Relaxed structures: I4/mmm NbPd3(112) on P42/mnm SnO2(101)

1 cell of NbPd3(112) on 1 of SnO2(101), with [11-1] along [010]; the film is strained by +4.0% and −2.1% in the plane and −0.4% along its normal. The learned potential PET-MAD placed the film on the substrate, for up to three pairs of terminations. DFT then relaxed up to 6 Å on each side of the interface, with the rest of the substrate held and the rest of the film rigid, and the same atoms of each slab alone.

The interface (6 Nb, 28 O, 18 Pd and 14 Sn atoms), relaxed in r2SCAN+rVV10:
66
Lattice="4.7519 0 0 0 5.7317 0 0 0 44.8" pbc="T T F"
O 0.876 0.989 7.06
O 1.494 3.851 7.058
Sn 2.195 2.227 7.932
Sn 0.182 5.092 7.932
O 3.286 0.513 8.63
O 3.84 3.379 8.633
O 1.455 2.027 9.813
O 0.92 4.892 9.814
Sn 2.407 0.357 10.539
Sn 4.72 3.222 10.54
O 3.825 1.568 11.36
O 3.3 4.433 11.358
O 1.452 0.232 12.387
O 0.923 3.098 12.387
Sn 0 1.436 13.2
Sn 2.376 4.302 13.2
O 3.3 2.64 14.012
O 3.828 5.506 14.012
O 0.923 1.306 15.044
O 1.452 4.172 15.044
Sn 2.376 2.51 15.857
Sn 0 5.376 15.857
O 3.3 0.848 16.669
O 3.828 3.714 16.669
O 1.452 2.38 17.701
O 0.923 5.246 17.701
Sn 2.376 0.718 18.514
Sn 0 3.584 18.514
O 3.828 1.922 19.326
O 3.3 4.788 19.326
O 1.467 0.596 20.368
O 0.901 3.463 20.369
Sn 2.406 4.654 21.147
Sn 4.736 1.78 21.178
O 3.86 0.11 22.024
O 3.233 2.946 21.95
O 1.495 4.582 22.973
O 0.867 1.695 23.059
Sn 2.302 2.918 23.808
Sn 0.061 5.671 23.881
O 3.904 3.938 24.512
O 3.198 1.203 24.613
Pd 0.752 2.732 26.39
Nb 3.021 1.205 26.495
Pd 3.026 4.185 26.544
Pd 0.697 5.662 26.511
Pd 3.862 2.684 28.717
Nb 1.503 4.109 28.678
Pd 1.448 1.287 28.757
Pd 3.859 5.564 28.777
Nb 4.649 1.26 30.991
Pd 2.278 2.695 30.977
Pd 4.647 4.111 31.001
Pd 2.27 5.553 30.982
Pd 3.099 1.261 33.223
Pd 0.724 2.696 33.223
Nb 3.1 4.127 33.223
Pd 0.723 5.557 33.223
Pd 3.906 2.69 35.457
Pd 1.55 4.126 35.475
Pd 3.907 5.564 35.456
Nb 1.514 1.262 35.566
Nb 4.748 4.132 37.537
Pd 4.72 1.262 37.748
Pd 2.305 2.702 37.721
Pd 2.304 5.557 37.717

The strained slab of I4/mmm NbPd3(112) alone (6 Nb and 18 Pd atoms), relaxed in r2SCAN+rVV10:
24
Lattice="4.7519 0 0 0 5.7317 0 0 0 25.6" pbc="T T F"
Pd 3.114 4.118 7.131
Pd 0.783 2.704 7.179
Pd 0.783 5.533 7.179
Nb 3.133 1.254 7.368
Nb 1.581 4.119 9.323
Pd 1.543 1.252 9.421
Pd 3.929 2.697 9.45
Pd 3.929 5.54 9.449
Nb 4.737 1.253 11.709
Pd 2.36 2.695 11.672
Pd 4.746 4.119 11.688
Pd 2.36 5.543 11.671
Pd 3.19 1.253 13.916
Pd 0.815 2.688 13.915
Nb 3.191 4.119 13.915
Pd 0.814 5.549 13.915
Pd 3.997 2.682 16.149
Pd 3.998 5.556 16.148
Pd 1.641 4.117 16.168
Nb 1.605 1.253 16.259
Nb 0.086 4.124 18.229
Pd 0.059 1.253 18.441
Pd 2.396 2.694 18.413
Pd 2.395 5.549 18.409
